Relaxed structures from a DFT study of these cases:
- the reaction Sn(CH3)3* + F* + CH4(g) → Sn(CH3)4* + HF(g) at a top Sn atom (originally bonded to 5 O and 1 F) on fluorinated rutile SnO2(110), with 9.3 F per nm²
- the reaction Sn(CH3)4* → Sn vacancy + Sn(CH3)4(g) at a top Sn atom (originally bonded to 5 O and 1 F) on fluorinated rutile SnO2(110), with 9.3 F per nm²
- the reaction Sn* + 4 F* → Sn vacancy + SnF4(g) at a top Sn atom (originally bonded to 5 O and 1 F) on fluorinated rutile SnO2(110), with 9.3 F per nm²
- the reaction Sn* + 4 F* + 4 CH4(g) → Sn vacancy + Sn(CH3)4(g) + 4 HF(g) at a top Sn atom (originally bonded to 5 O and 1 F) on fluorinated rutile SnO2(110), with 9.3 F per nm²
- the reaction Sn(CH3)3* + F* + Al(CH3)3(g) → Sn(CH3)4* + AlF(CH3)2(g) at a top Sn atom (originally bonded to 5 O and 1 F) on fluorinated rutile SnO2(110), with 9.3 F per nm²
- the reaction Sn* + 4 F* + 4 Al(CH3)3(g) → Sn vacancy + Sn(CH3)4(g) + 4 AlF(CH3)2(g) at a top Sn atom (originally bonded to 5 O and 1 F) on fluorinated rutile SnO2(110), with 9.3 F per nm²
- a top Sn atom (originally bonded to 5 O and 1 F) carrying 3 CH3 (the surface has 3 F fewer) on fluorinated rutile SnO2(110), with 9.3 F per nm²
- a top Sn atom (originally bonded to 5 O and 1 F) carrying 4 CH3 (the surface has 4 F fewer) on fluorinated rutile SnO2(110), with 9.3 F per nm²

They can include metastable forms and reference structures, such as a clean host or a free molecule. Learned potentials proposed many of the starting structures, and made any amorphous part.

A slab (C3F21H9O84Sn48), relaxed in r2SCAN+rVV10 with the first 78 atoms held:
165
Lattice="11.7086 0 0 4.0184 10.9974 0 0 0 35" pbc="T T F"
F 2.622 1.834 6.001
F 5.241 3.667 6.001
F 7.865 5.499 6.001
F 10.487 7.33 6.001
F 13.108 9.16 6
F 4.019 10.996 6
F 7.162 0.92 6.77
F 9.783 2.751 6.77
F 12.404 4.586 6.769
F 3.317 6.419 6.77
F 5.939 8.251 6.77
F 8.559 10.085 6.769
Sn 11.705 0.003 7.896
Sn 2.618 1.837 7.897
Sn 5.239 3.67 7.898
Sn 7.86 5.502 7.898
Sn 10.481 7.336 7.897
Sn 13.102 9.168 7.897
O 9.626 0.187 8.003
O 4.697 1.655 8.011
O 12.247 2.02 8.004
O 7.318 3.487 8.01
O 3.159 3.853 8.006
O 9.939 5.321 8.011
O 5.781 5.686 8.006
O 12.56 7.154 8.012
O 8.402 7.519 8.005
O 3.473 8.987 8.01
O 11.023 9.352 8.005
O 6.094 10.82 8.011
Sn 5.851 0.004 8.1
Sn 8.472 1.837 8.101
Sn 11.093 3.67 8.098
Sn 13.714 5.503 8.1
Sn 4.627 7.336 8.1
Sn 7.248 9.169 8.099
O 7.161 0.921 9.353
O 9.782 2.755 9.352
O 12.402 4.587 9.352
O 3.316 6.42 9.352
O 5.937 8.254 9.352
O 8.558 10.087 9.352
O 11.704 0.006 9.982
O 2.617 1.838 9.983
O 5.239 3.671 9.983
O 7.86 5.503 9.983
O 10.481 7.336 9.983
O 13.102 9.17 9.983
Sn 1.308 0.92 11.277
Sn 3.929 2.753 11.277
Sn 6.55 4.586 11.278
Sn 9.171 6.419 11.278
Sn 11.792 8.252 11.277
Sn 14.413 10.085 11.277
O 9.217 0.772 11.363
Sn 7.162 0.921 11.416
O 5.106 1.071 11.364
O 11.839 2.604 11.364
Sn 9.783 2.753 11.415
O 7.727 2.903 11.363
O 2.751 4.437 11.364
Sn 12.404 4.586 11.414
O 10.348 4.736 11.364
O 5.373 6.27 11.362
Sn 3.317 6.42 11.415
O 12.969 6.569 11.362
O 7.994 8.103 11.363
Sn 5.938 8.252 11.415
O 3.882 8.402 11.363
O 10.614 9.936 11.362
Sn 8.559 10.085 11.415
O 6.503 10.235 11.362
O 11.706 0.004 12.594
O 2.618 1.837 12.595
O 5.239 3.671 12.595
O 7.86 5.504 12.595
O 10.482 7.336 12.595
O 13.102 9.169 12.594
O 7.158 0.929 13.393
O 9.763 2.751 13.449
O 12.402 4.599 13.457
O 3.307 6.426 13.464
O 5.928 8.256 13.458
O 8.571 10.102 13.455
Sn 2.611 1.85 14.638
Sn 7.85 5.512 14.637
Sn 10.483 7.34 14.632
Sn 4.02 10.994 14.635
O 9.669 0.146 14.677
O 4.651 1.697 14.693
O 12.265 1.986 14.687
O 7.292 3.544 14.69
Sn 5.243 3.665 14.659
Sn 11.082 3.668 14.736
O 3.181 3.831 14.706
O 9.912 5.362 14.719
O 5.792 5.658 14.701
O 12.539 7.189 14.736
O 8.427 7.492 14.685
O 3.443 9.011 14.725
Sn 7.257 9.175 14.738
Sn 13.093 9.183 14.654
O 11.046 9.304 14.667
O 6.08 10.855 14.701
Sn 5.896 0.043 14.758
Sn 8.425 1.806 14.762
Sn 13.71 5.503 14.788
Sn 4.623 7.336 14.784
O 7.167 0.906 16.007
O 9.764 2.734 16.009
O 8.611 10.072 16.03
O 12.382 4.565 16.074
O 3.318 6.415 16.086
O 5.961 8.265 16.073
O 2.591 1.855 16.717
O 5.254 3.654 16.748
O 7.829 5.557 16.712
O 10.451 7.393 16.726
O 4.035 10.995 16.708
O 13.044 9.23 16.757
Sn 1.291 0.937 17.968
Sn 3.938 2.721 17.999
Sn 9.667 2.682 18.005
Sn 6.569 4.579 18.01
Sn 9.159 6.42 17.959
Sn 11.788 8.236 17.991
Sn 14.411 10.13 17.996
Sn 8.591 10.167 18.021
O 11.773 2.563 18.133
O 2.756 4.391 18.085
O 10.281 4.71 18.085
O 5.396 6.25 18.087
O 12.935 6.582 18.053
O 8.049 8.155 18.136
Sn 5.939 8.27 18.15
O 3.849 8.444 18.062
O 6.52 10.282 18.103
Sn 12.371 4.559 18.159
Sn 3.315 6.407 18.162
O 9.433 0.778 18.43
O 4.912 1.058 18.397
O 7.807 3.129 18.424
O 10.497 9.674 18.661
F 2.468 1.916 19.34
F 5.191 3.723 19.337
F 7.823 5.718 19.34
F 10.531 7.12 19.325
F 13.118 9.122 19.34
F 4.18 10.905 19.339
H 7.281 1.636 20.034
F 12.318 4.582 20.075
F 3.265 6.464 20.071
F 5.977 8.292 20.07
H 7.853 9.401 20.602
H 3.952 0.198 20.696
Sn 10.548 10.176 20.751
C 7.504 1.049 20.924
H 8.578 0.9 21.017
C 8.412 10.25 21.009
H 12.264 8.128 21.38
H 7.115 1.551 21.811
C 11.343 8.505 21.817
H 10.604 7.709 21.859
H 8.276 10.169 22.093
H 11.56 8.856 22.828

A slab (C3F21H9O84Sn48), relaxed in r2SCAN+rVV10 with the first 78 atoms held:
165
Lattice="11.7086 0 0 4.0184 10.9974 0 0 0 35" pbc="T T F"
F 2.622 1.834 6.001
F 5.241 3.667 6.001
F 7.865 5.499 6.001
F 10.487 7.33 6.001
F 13.108 9.16 6
F 4.019 10.996 6
F 7.162 0.92 6.77
F 9.783 2.751 6.77
F 12.404 4.586 6.769
F 3.317 6.419 6.77
F 5.939 8.251 6.77
F 8.559 10.085 6.769
Sn 11.705 0.003 7.896
Sn 2.618 1.837 7.897
Sn 5.239 3.67 7.898
Sn 7.86 5.502 7.898
Sn 10.481 7.336 7.897
Sn 13.102 9.168 7.897
O 9.626 0.187 8.003
O 4.697 1.655 8.011
O 12.247 2.02 8.004
O 7.318 3.487 8.01
O 3.159 3.853 8.006
O 9.939 5.321 8.011
O 5.781 5.686 8.006
O 12.56 7.154 8.012
O 8.402 7.519 8.005
O 3.473 8.987 8.01
O 11.023 9.352 8.005
O 6.094 10.82 8.011
Sn 5.851 0.004 8.1
Sn 8.472 1.837 8.101
Sn 11.093 3.67 8.098
Sn 13.714 5.503 8.1
Sn 4.627 7.336 8.1
Sn 7.248 9.169 8.099
O 7.161 0.921 9.353
O 9.782 2.755 9.352
O 12.402 4.587 9.352
O 3.316 6.42 9.352
O 5.937 8.254 9.352
O 8.558 10.087 9.352
O 11.704 0.006 9.982
O 2.617 1.838 9.983
O 5.239 3.671 9.983
O 7.86 5.503 9.983
O 10.481 7.336 9.983
O 13.102 9.17 9.983
Sn 1.308 0.92 11.277
Sn 3.929 2.753 11.277
Sn 6.55 4.586 11.278
Sn 9.171 6.419 11.278
Sn 11.792 8.252 11.277
Sn 14.413 10.085 11.277
O 9.217 0.772 11.363
Sn 7.162 0.921 11.416
O 5.106 1.071 11.364
O 11.839 2.604 11.364
Sn 9.783 2.753 11.415
O 7.727 2.903 11.363
O 2.751 4.437 11.364
Sn 12.404 4.586 11.414
O 10.348 4.736 11.364
O 5.373 6.27 11.362
Sn 3.317 6.42 11.415
O 12.969 6.569 11.362
O 7.994 8.103 11.363
Sn 5.938 8.252 11.415
O 3.882 8.402 11.363
O 10.614 9.936 11.362
Sn 8.559 10.085 11.415
O 6.503 10.235 11.362
O 11.706 0.004 12.594
O 2.618 1.837 12.595
O 5.239 3.671 12.595
O 7.86 5.504 12.595
O 10.482 7.336 12.595
O 13.102 9.169 12.594
O 7.163 0.933 13.393
O 9.778 2.724 13.449
O 12.422 4.573 13.456
O 3.324 6.399 13.462
O 5.924 8.25 13.455
O 8.57 10.104 13.458
Sn 2.621 1.836 14.629
Sn 10.489 7.33 14.63
Sn 15.72 10.984 14.635
O 9.66 0.136 14.703
O 4.661 1.697 14.676
O 12.275 1.975 14.726
O 7.304 3.551 14.696
Sn 5.256 3.663 14.651
Sn 11.087 3.662 14.734
O 3.19 3.817 14.745
O 9.919 5.347 14.663
Sn 7.869 5.519 14.658
O 5.808 5.655 14.737
O 12.554 7.178 14.696
O 8.424 7.503 14.674
O 3.437 9.001 14.714
Sn 7.251 9.173 14.729
Sn 13.087 9.169 14.663
O 11.044 9.307 14.655
O 6.071 10.848 14.686
Sn 5.904 0.039 14.752
Sn 8.427 1.806 14.764
Sn 13.714 5.494 14.792
Sn 4.623 7.33 14.777
O 7.147 0.932 16.008
O 9.756 2.746 16.008
O 8.555 10.15 16.034
O 12.379 4.558 16.075
O 3.33 6.406 16.08
O 5.942 8.281 16.07
O 2.665 1.761 16.722
O 7.922 5.575 16.749
O 10.484 7.342 16.663
O 4.025 10.948 16.708
O 5.303 3.608 16.751
O 13.031 9.165 16.776
Sn 1.26 0.927 17.951
Sn 9.666 2.684 18.002
Sn 3.929 2.752 17.955
O 2.767 4.366 18.04
Sn 6.631 4.592 17.988
Sn 11.797 8.131 18.03
Sn 8.503 10.13 18.009
Sn 14.377 10.101 18.002
O 11.78 2.543 18.09
O 5.415 6.225 18.051
Sn 9.246 6.465 18.069
O 13 6.511 18.054
Sn 5.915 8.249 18.141
O 8.01 8.176 18.083
O 3.835 8.417 18.093
F 10.518 9.871 18.137
O 6.478 10.288 18.142
Sn 12.373 4.54 18.169
O 10.301 4.674 18.155
Sn 3.337 6.376 18.155
O 9.427 0.776 18.394
O 7.801 3.103 18.454
O 4.854 1.035 18.612
F 2.463 1.926 19.304
F 5.214 3.669 19.322
O 10.505 7.373 19.307
F 13.064 9.147 19.34
F 4.151 10.902 19.335
F 7.803 5.721 19.356
H 7.918 0.798 19.995
F 12.44 4.444 20.083
F 3.385 6.315 20.066
F 5.975 8.287 20.062
H 9.388 9.077 20.339
H 7.677 9.623 20.583
Sn 5.339 0.901 20.699
C 8.732 9.83 20.792
C 7.43 1.138 20.907
H 7.663 2.185 21.084
H 3.908 3.133 21.33
H 7.753 0.529 21.753
C 4.014 2.156 21.797
H 3.039 1.682 21.879
H 8.827 9.641 21.869
H 4.446 2.293 22.79

A slab (C3F21H9O84Sn48), relaxed in r2SCAN+rVV10 with the first 78 atoms held:
165
Lattice="11.7086 0 0 4.0184 10.9974 0 0 0 35" pbc="T T F"
F 2.622 1.834 6.001
F 5.241 3.667 6.001
F 7.865 5.499 6.001
F 10.487 7.33 6.001
F 13.108 9.16 6
F 4.019 10.996 6
F 7.162 0.92 6.77
F 9.783 2.751 6.77
F 12.404 4.586 6.769
F 3.317 6.419 6.77
F 5.939 8.251 6.77
F 8.559 10.085 6.769
Sn 11.705 0.003 7.896
Sn 2.618 1.837 7.897
Sn 5.239 3.67 7.898
Sn 7.86 5.502 7.898
Sn 10.481 7.336 7.897
Sn 13.102 9.168 7.897
O 9.626 0.187 8.003
O 4.697 1.655 8.011
O 12.247 2.02 8.004
O 7.318 3.487 8.01
O 3.159 3.853 8.006
O 9.939 5.321 8.011
O 5.781 5.686 8.006
O 12.56 7.154 8.012
O 8.402 7.519 8.005
O 3.473 8.987 8.01
O 11.023 9.352 8.005
O 6.094 10.82 8.011
Sn 5.851 0.004 8.1
Sn 8.472 1.837 8.101
Sn 11.093 3.67 8.098
Sn 13.714 5.503 8.1
Sn 4.627 7.336 8.1
Sn 7.248 9.169 8.099
O 7.161 0.921 9.353
O 9.782 2.755 9.352
O 12.402 4.587 9.352
O 3.316 6.42 9.352
O 5.937 8.254 9.352
O 8.558 10.087 9.352
O 11.704 0.006 9.982
O 2.617 1.838 9.983
O 5.239 3.671 9.983
O 7.86 5.503 9.983
O 10.481 7.336 9.983
O 13.102 9.17 9.983
Sn 1.308 0.92 11.277
Sn 3.929 2.753 11.277
Sn 6.55 4.586 11.278
Sn 9.171 6.419 11.278
Sn 11.792 8.252 11.277
Sn 14.413 10.085 11.277
O 9.217 0.772 11.363
Sn 7.162 0.921 11.416
O 5.106 1.071 11.364
O 11.839 2.604 11.364
Sn 9.783 2.753 11.415
O 7.727 2.903 11.363
O 2.751 4.437 11.364
Sn 12.404 4.586 11.414
O 10.348 4.736 11.364
O 5.373 6.27 11.362
Sn 3.317 6.42 11.415
O 12.969 6.569 11.362
O 7.994 8.103 11.363
Sn 5.938 8.252 11.415
O 3.882 8.402 11.363
O 10.614 9.936 11.362
Sn 8.559 10.085 11.415
O 6.503 10.235 11.362
O 11.706 0.004 12.594
O 2.618 1.837 12.595
O 5.239 3.671 12.595
O 7.86 5.504 12.595
O 10.482 7.336 12.595
O 13.102 9.169 12.594
O 7.147 0.909 13.405
O 9.768 2.74 13.446
O 5.946 8.256 13.436
O 12.41 4.588 13.462
O 3.296 6.403 13.457
O 8.602 10.114 13.458
Sn 2.612 1.846 14.64
Sn 7.853 5.512 14.638
Sn 10.488 7.325 14.642
Sn 4.019 10.991 14.635
O 9.672 0.142 14.689
O 4.653 1.699 14.711
Sn 8.423 1.804 14.749
O 12.263 1.981 14.699
O 7.293 3.548 14.686
Sn 5.247 3.663 14.659
Sn 11.082 3.662 14.736
O 3.183 3.83 14.725
O 9.908 5.348 14.69
O 5.793 5.661 14.694
O 12.548 7.181 14.719
Sn 4.615 7.327 14.716
O 8.429 7.493 14.689
O 3.454 9.005 14.686
Sn 7.285 9.196 14.704
Sn 13.099 9.177 14.659
O 11.05 9.293 14.717
O 6.077 10.853 14.683
Sn 5.896 0.034 14.828
Sn 13.708 5.498 14.807
O 7.179 0.941 16.024
O 9.756 2.742 16.006
O 5.954 8.265 15.977
O 12.375 4.568 16.083
O 3.339 6.437 16.092
O 8.548 10.093 16.074
O 2.58 1.84 16.718
O 7.831 5.556 16.723
O 10.479 7.278 16.72
O 13.141 9.155 16.749
O 4.055 10.945 16.717
O 5.249 3.696 16.753
Sn 1.287 0.922 17.972
Sn 3.928 2.734 17.986
Sn 9.666 2.674 18.003
Sn 6.588 4.566 18.019
Sn 9.169 6.404 17.986
Sn 5.968 8.273 17.953
Sn 11.775 8.256 17.983
Sn 14.405 10.125 18.018
O 11.772 2.555 18.112
O 2.761 4.403 18.079
O 10.282 4.693 18.134
O 5.438 6.296 18.15
O 12.943 6.584 18.089
Sn 8.662 10.158 18.135
Sn 12.368 4.558 18.168
Sn 3.313 6.416 18.169
O 7.989 8.105 18.184
O 3.93 8.451 18.16
O 6.499 10.23 18.182
O 10.57 9.73 18.324
O 9.442 0.777 18.426
O 4.874 1.1 18.422
O 7.811 3.114 18.445
F 2.429 1.927 19.333
F 5.185 3.772 19.341
F 10.498 7.163 19.345
F 13.173 9.085 19.335
F 7.829 5.683 19.371
F 4.171 10.916 19.366
H 7.236 0.632 19.686
F 12.375 4.532 20.085
F 3.378 6.442 20.084
F 8.472 10.041 20.221
C 7.249 0.873 20.748
H 7.352 1.951 20.86
H 8.076 0.354 21.232
H 4.038 2.597 21.453
Sn 5.418 0.26 21.616
H 2.922 1.256 21.782
C 3.891 1.685 22.028
H 10.096 8.84 22.602
C 9.552 9.674 23.043
H 3.915 1.925 23.092
H 8.551 9.347 23.321
H 10.08 10.008 23.936

A slab (C3F21H9O84Sn48), relaxed in r2SCAN+rVV10 with the first 78 atoms held:
165
Lattice="11.7086 0 0 4.0184 10.9974 0 0 0 35" pbc="T T F"
F 2.622 1.834 6.001
F 5.241 3.667 6.001
F 7.865 5.499 6.001
F 10.487 7.33 6.001
F 13.108 9.16 6
F 4.019 10.996 6
F 7.162 0.92 6.77
F 9.783 2.751 6.77
F 12.404 4.586 6.769
F 3.317 6.419 6.77
F 5.939 8.251 6.77
F 8.559 10.085 6.769
Sn 11.705 0.003 7.896
Sn 2.618 1.837 7.897
Sn 5.239 3.67 7.898
Sn 7.86 5.502 7.898
Sn 10.481 7.336 7.897
Sn 13.102 9.168 7.897
O 9.626 0.187 8.003
O 4.697 1.655 8.011
O 12.247 2.02 8.004
O 7.318 3.487 8.01
O 3.159 3.853 8.006
O 9.939 5.321 8.011
O 5.781 5.686 8.006
O 12.56 7.154 8.012
O 8.402 7.519 8.005
O 3.473 8.987 8.01
O 11.023 9.352 8.005
O 6.094 10.82 8.011
Sn 5.851 0.004 8.1
Sn 8.472 1.837 8.101
Sn 11.093 3.67 8.098
Sn 13.714 5.503 8.1
Sn 4.627 7.336 8.1
Sn 7.248 9.169 8.099
O 7.161 0.921 9.353
O 9.782 2.755 9.352
O 12.402 4.587 9.352
O 3.316 6.42 9.352
O 5.937 8.254 9.352
O 8.558 10.087 9.352
O 11.704 0.006 9.982
O 2.617 1.838 9.983
O 5.239 3.671 9.983
O 7.86 5.503 9.983
O 10.481 7.336 9.983
O 13.102 9.17 9.983
Sn 1.308 0.92 11.277
Sn 3.929 2.753 11.277
Sn 6.55 4.586 11.278
Sn 9.171 6.419 11.278
Sn 11.792 8.252 11.277
Sn 14.413 10.085 11.277
O 9.217 0.772 11.363
Sn 7.162 0.921 11.416
O 5.106 1.071 11.364
O 11.839 2.604 11.364
Sn 9.783 2.753 11.415
O 7.727 2.903 11.363
O 2.751 4.437 11.364
Sn 12.404 4.586 11.414
O 10.348 4.736 11.364
O 5.373 6.27 11.362
Sn 3.317 6.42 11.415
O 12.969 6.569 11.362
O 7.994 8.103 11.363
Sn 5.938 8.252 11.415
O 3.882 8.402 11.363
O 10.614 9.936 11.362
Sn 8.559 10.085 11.415
O 6.503 10.235 11.362
O 11.706 0.004 12.594
O 2.618 1.837 12.595
O 5.239 3.671 12.595
O 7.86 5.504 12.595
O 10.482 7.336 12.595
O 13.102 9.169 12.594
O 7.163 0.934 13.393
O 9.778 2.724 13.45
O 12.422 4.573 13.456
O 3.324 6.399 13.462
O 5.924 8.25 13.454
O 8.57 10.104 13.457
Sn 2.621 1.836 14.629
Sn 10.489 7.33 14.63
Sn 15.72 10.985 14.635
O 9.66 0.136 14.702
O 4.661 1.697 14.676
O 12.275 1.975 14.726
O 7.304 3.551 14.696
Sn 5.256 3.663 14.651
Sn 11.087 3.662 14.734
O 3.19 3.817 14.745
O 9.919 5.347 14.663
Sn 7.869 5.519 14.658
O 5.808 5.655 14.737
O 12.553 7.178 14.697
O 8.423 7.503 14.674
O 3.437 9.001 14.714
Sn 7.251 9.173 14.729
Sn 13.087 9.169 14.663
O 11.044 9.307 14.655
O 6.071 10.848 14.686
Sn 5.904 0.039 14.752
Sn 8.426 1.806 14.764
Sn 13.713 5.494 14.792
Sn 4.623 7.33 14.777
O 7.147 0.932 16.008
O 9.757 2.746 16.009
O 8.556 10.15 16.033
O 12.379 4.558 16.075
O 3.33 6.405 16.079
O 5.943 8.281 16.069
O 2.665 1.762 16.722
O 7.922 5.575 16.749
O 10.483 7.343 16.663
O 4.024 10.949 16.708
O 5.303 3.608 16.751
O 13.03 9.166 16.776
Sn 1.26 0.927 17.95
Sn 9.666 2.684 18.003
Sn 3.928 2.752 17.956
O 2.767 4.367 18.042
Sn 6.631 4.591 17.988
Sn 11.797 8.131 18.03
Sn 8.503 10.13 18.008
Sn 14.377 10.101 18.002
O 11.78 2.543 18.09
O 5.414 6.225 18.052
Sn 9.246 6.465 18.07
O 13 6.511 18.052
Sn 5.914 8.249 18.141
O 8.01 8.176 18.085
O 3.835 8.418 18.091
F 10.518 9.872 18.138
O 6.478 10.288 18.14
Sn 12.373 4.54 18.169
O 10.301 4.674 18.155
Sn 3.337 6.377 18.154
O 9.427 0.777 18.398
O 7.801 3.103 18.454
O 4.852 1.034 18.614
F 2.461 1.926 19.304
F 5.214 3.667 19.324
O 10.506 7.372 19.308
F 13.065 9.145 19.339
F 4.153 10.9 19.334
F 7.802 5.722 19.356
H 7.914 0.835 19.998
F 12.439 4.445 20.083
F 3.383 6.322 20.066
F 5.973 8.291 20.062
H 9.392 9.081 20.343
H 7.679 9.624 20.58
Sn 5.332 0.903 20.703
C 8.732 9.83 20.796
C 7.42 1.164 20.912
H 7.638 2.214 21.095
H 3.908 3.133 21.352
H 7.751 0.556 21.755
C 3.995 2.146 21.801
H 3.015 1.679 21.854
H 8.822 9.638 21.873
H 4.41 2.255 22.804

A slab (C3F21H9O84Sn48), relaxed in r2SCAN+rVV10 with the first 78 atoms held:
165
Lattice="11.7086 0 0 4.0184 10.9974 0 0 0 35" pbc="T T F"
F 2.622 1.834 6.001
F 5.241 3.667 6.001
F 7.865 5.499 6.001
F 10.487 7.33 6.001
F 13.108 9.16 6
F 4.019 10.996 6
F 7.162 0.92 6.77
F 9.783 2.751 6.77
F 12.404 4.586 6.769
F 3.317 6.419 6.77
F 5.939 8.251 6.77
F 8.559 10.085 6.769
Sn 11.705 0.003 7.896
Sn 2.618 1.837 7.897
Sn 5.239 3.67 7.898
Sn 7.86 5.502 7.898
Sn 10.481 7.336 7.897
Sn 13.102 9.168 7.897
O 9.626 0.187 8.003
O 4.697 1.655 8.011
O 12.247 2.02 8.004
O 7.318 3.487 8.01
O 3.159 3.853 8.006
O 9.939 5.321 8.011
O 5.781 5.686 8.006
O 12.56 7.154 8.012
O 8.402 7.519 8.005
O 3.473 8.987 8.01
O 11.023 9.352 8.005
O 6.094 10.82 8.011
Sn 5.851 0.004 8.1
Sn 8.472 1.837 8.101
Sn 11.093 3.67 8.098
Sn 13.714 5.503 8.1
Sn 4.627 7.336 8.1
Sn 7.248 9.169 8.099
O 7.161 0.921 9.353
O 9.782 2.755 9.352
O 12.402 4.587 9.352
O 3.316 6.42 9.352
O 5.937 8.254 9.352
O 8.558 10.087 9.352
O 11.704 0.006 9.982
O 2.617 1.838 9.983
O 5.239 3.671 9.983
O 7.86 5.503 9.983
O 10.481 7.336 9.983
O 13.102 9.17 9.983
Sn 1.308 0.92 11.277
Sn 3.929 2.753 11.277
Sn 6.55 4.586 11.278
Sn 9.171 6.419 11.278
Sn 11.792 8.252 11.277
Sn 14.413 10.085 11.277
O 9.217 0.772 11.363
Sn 7.162 0.921 11.416
O 5.106 1.071 11.364
O 11.839 2.604 11.364
Sn 9.783 2.753 11.415
O 7.727 2.903 11.363
O 2.751 4.437 11.364
Sn 12.404 4.586 11.414
O 10.348 4.736 11.364
O 5.373 6.27 11.362
Sn 3.317 6.42 11.415
O 12.969 6.569 11.362
O 7.994 8.103 11.363
Sn 5.938 8.252 11.415
O 3.882 8.402 11.363
O 10.614 9.936 11.362
Sn 8.559 10.085 11.415
O 6.503 10.235 11.362
O 11.706 0.004 12.594
O 2.618 1.837 12.595
O 5.239 3.671 12.595
O 7.86 5.504 12.595
O 10.482 7.336 12.595
O 13.102 9.169 12.594
O 7.158 0.941 13.391
O 8.567 10.104 13.448
O 9.761 2.757 13.452
O 12.402 4.595 13.456
O 3.31 6.421 13.464
O 5.929 8.245 13.455
Sn 2.61 1.847 14.639
Sn 7.852 5.517 14.644
Sn 10.489 7.341 14.634
Sn 13.095 9.186 14.643
Sn 15.717 10.993 14.645
Sn 5.9 0.044 14.743
O 9.662 0.154 14.652
O 4.651 1.696 14.691
O 12.263 1.983 14.703
O 7.294 3.55 14.702
Sn 5.244 3.664 14.666
Sn 11.08 3.667 14.737
O 3.182 3.827 14.711
O 9.914 5.367 14.725
O 5.794 5.657 14.712
O 12.542 7.186 14.733
O 8.433 7.498 14.694
O 3.448 9.009 14.705
Sn 7.248 9.173 14.72
O 11.043 9.305 14.652
O 6.069 10.852 14.708
Sn 8.425 1.81 14.768
Sn 13.711 5.5 14.786
Sn 4.622 7.335 14.787
O 7.159 0.911 16.004
O 9.752 2.753 16.021
O 8.587 10.093 16.002
O 12.386 4.551 16.068
O 3.327 6.402 16.085
O 5.973 8.255 16.074
O 2.604 1.836 16.725
O 7.839 5.585 16.728
O 10.486 7.399 16.737
O 13.057 9.241 16.712
O 15.684 10.992 16.722
O 5.261 3.637 16.763
Sn 1.243 0.951 17.947
Sn 3.938 2.714 18.025
Sn 9.648 2.71 18.022
Sn 6.575 4.588 18.021
Sn 9.174 6.462 17.971
O 12.96 6.521 18.014
Sn 11.878 8.205 17.976
O 3.854 8.434 18.047
Sn 8.491 10.219 17.967
O 11.755 2.581 18.125
O 2.772 4.381 18.101
O 10.289 4.749 18.122
O 5.402 6.248 18.111
Sn 14.355 10.123 18.06
O 6.459 10.292 18.081
Sn 12.382 4.543 18.151
Sn 3.324 6.402 18.161
O 8.061 8.218 18.161
Sn 5.92 8.274 18.154
F 10.466 9.727 18.308
O 9.44 0.823 18.483
O 4.896 1.037 18.472
O 7.803 3.155 18.479
F 2.433 1.911 19.325
F 5.185 3.729 19.347
F 7.836 5.775 19.342
F 10.53 7.295 19.321
O 13.072 9.094 19.322
F 4.175 10.916 19.346
F 12.347 4.581 20.074
F 3.237 6.508 20.078
F 5.964 8.333 20.073
H 7.592 0.413 20.524
H 12.594 6.566 21.28
H 3.885 9.016 21.342
Sn 12.91 9.239 21.409
C 11.516 10.862 21.462
H 10.499 10.483 21.566
H 15.18 10.685 21.819
C 14.931 9.635 21.949
H 11.111 7.278 21.97
C 12.198 7.312 21.968
H 7.71 0.536 22.294
H 12.573 7.091 22.968
H 15.059 9.357 22.996
